Relaxed structures: SrZrO3/SrZr0.25Sn0.75O3 on SrZr0.25Sn0.75O3(001)

Each layer is strained to the substrate's lattice, and an alloy is one ordered cell. In a superlattice, the layers' middles were held while the interfaces relaxed.

Bulk SrZr0.25Sn0.75O3, strained in its (001) plane, started from a⁻a⁻c⁻ tilts (SrZr0.25Sn0.75O3), relaxed in r2SCAN:
{"group": "P-1", "cell": {"a": 5.745, "b": 5.745, "c": 8.152, "alpha": 90.21, "beta": 90.26, "gamma": 90.0}, "sites": [["O", "2i", 0.036, 0.9637, 0.7473], ["O", "2i", 0.2101, 0.2902, 0.5002], ["O", "2i", 0.2129, 0.7089, 0.0329], ["O", "2i", 0.2865, 0.7859, 0.4637], ["O", "2i", 0.2943, 0.2098, 0.9993], ["O", "2i", 0.4595, 0.5407, 0.7489], ["Sn", "1b", 0, 0, 0.5], ["Sn", "1e", 0.5, 0.5, 0], ["Sn", "1h", 0.5, 0.5, 0.5], ["Sr", "2i", 0.0032, 0.5031, 0.7439], ["Sr", "2i", 0.4945, 0.9954, 0.7514], ["Zr", "1a", 0, 0, 0]]}

A superlattice of the two layers (72 O, 8 Sn, 24 Sr and 16 Zr atoms), relaxed in r2SCAN:
120
Lattice="5.745 0 0 0 5.745 0 -0.0099 0.0539 49.2506" pbc="T T T"
O 4.055 1.177 0.266
O 4.565 4.048 0.263
O 0.377 0.08 2.048
Sr 5.714 2.722 2.064
O 2.495 2.957 2.051
Sr 2.9 5.595 2.066
O 4.131 1.272 3.766
O 4.484 4.141 3.767
Sn 0.002 0.008 4.059
Sn 2.87 2.883 4.07
O 1.26 1.621 4.363
O 1.614 4.495 4.369
Sr 2.848 0.167 6.081
O 3.271 2.802 6.085
Sr 0.035 3.03 6.076
O 5.374 5.689 6.07
O 1.256 1.655 7.849
O 1.636 4.508 7.848
Zr 5.741 0.02 8.122
Sn 2.869 2.892 8.122
O 4.102 1.276 8.396
O 4.482 4.129 8.394
O 0.363 0.092 10.174
Sr 5.703 2.754 10.171
O 2.468 2.983 10.162
Sr 2.893 5.617 10.168
O 4.123 1.29 11.882
O 4.48 4.16 11.889
Sn 5.74 0.029 12.183
Sn 2.867 2.902 12.183
O 1.254 1.644 12.477
O 1.611 4.514 12.483
Sr 2.842 0.187 14.198
O 3.266 2.821 14.204
Sr 0.031 3.05 14.195
O 5.371 5.711 14.191
O 1.251 1.675 15.974
O 1.633 4.527 15.973
Zr 5.737 0.038 16.248
Sn 2.865 2.911 16.245
O 4.097 1.294 16.519
O 4.479 4.147 16.518
O 0.357 0.112 18.302
Sr 5.699 2.773 18.297
O 2.464 3 18.286
Sr 2.887 5.635 18.292
O 4.117 1.305 20.008
O 4.475 4.179 20.013
Sn 5.732 0.048 20.317
Sn 2.863 2.919 20.307
O 1.246 1.662 20.608
O 1.603 4.531 20.61
Sr 2.833 0.208 22.316
O 3.237 2.843 22.329
Sr 0.019 3.081 22.318
O 5.359 5.719 22.332
O 1.17 1.751 24.122
O 1.681 4.624 24.121
Zr -0.005 0.056 24.406
Zr 2.858 2.928 24.404
O 4.053 1.248 24.696
O 4.545 4.121 24.694
O 0.383 0.153 26.473
Sr 5.707 2.76 26.468
O 2.47 3.026 26.472
Sr 2.89 5.633 26.469
O 4.056 1.249 28.239
O 4.541 4.121 28.238
Zr 5.733 0.056 28.546
Zr 2.864 2.928 28.545
O 1.186 1.733 28.849
O 1.667 4.605 28.849
Sr 2.832 0.225 30.616
O 3.264 2.829 30.616
Sr 0.02 3.098 30.616
O 5.334 5.702 30.616
O 1.186 1.731 32.38
O 1.667 4.604 32.38
Zr 5.735 0.054 32.687
Zr 2.863 2.926 32.687
O 4.058 1.249 32.995
O 4.539 4.122 32.995
O 0.392 0.152 34.758
Sr 5.705 2.756 34.758
O 2.461 3.025 34.758
Sr 2.892 5.629 34.758
O 4.058 1.249 36.52
O 4.539 4.122 36.52
Zr 5.735 0.054 36.828
Zr 2.863 2.926 36.828
O 1.186 1.731 37.136
O 1.667 4.604 37.136
Sr 2.833 0.224 38.898
O 3.264 2.828 38.898
Sr 0.02 3.097 38.898
O 5.333 5.7 38.898
O 1.186 1.73 40.656
O 1.666 4.603 40.656
Zr 5.736 0.054 40.965
Zr 2.862 2.926 40.966
O 4.06 1.251 41.275
O 4.537 4.123 41.275
O 0.397 0.152 43.032
Sr 5.703 2.754 43.033
O 2.455 3.025 43.032
Sr 2.894 5.627 43.033
O 4.061 1.253 44.789
O 4.535 4.125 44.79
Zr -0.009 0.054 45.098
Zr 2.861 2.926 45.1
O 1.187 1.729 45.409
O 1.664 4.602 45.41
Sr 2.83 0.226 47.171
O 3.262 2.827 47.166
Sr 0.017 3.097 47.171
O 5.334 5.701 47.166
O 1.186 1.727 48.936
O 1.669 4.601 48.935
Zr 5.726 0.055 49.228
Zr 2.865 2.929 49.231
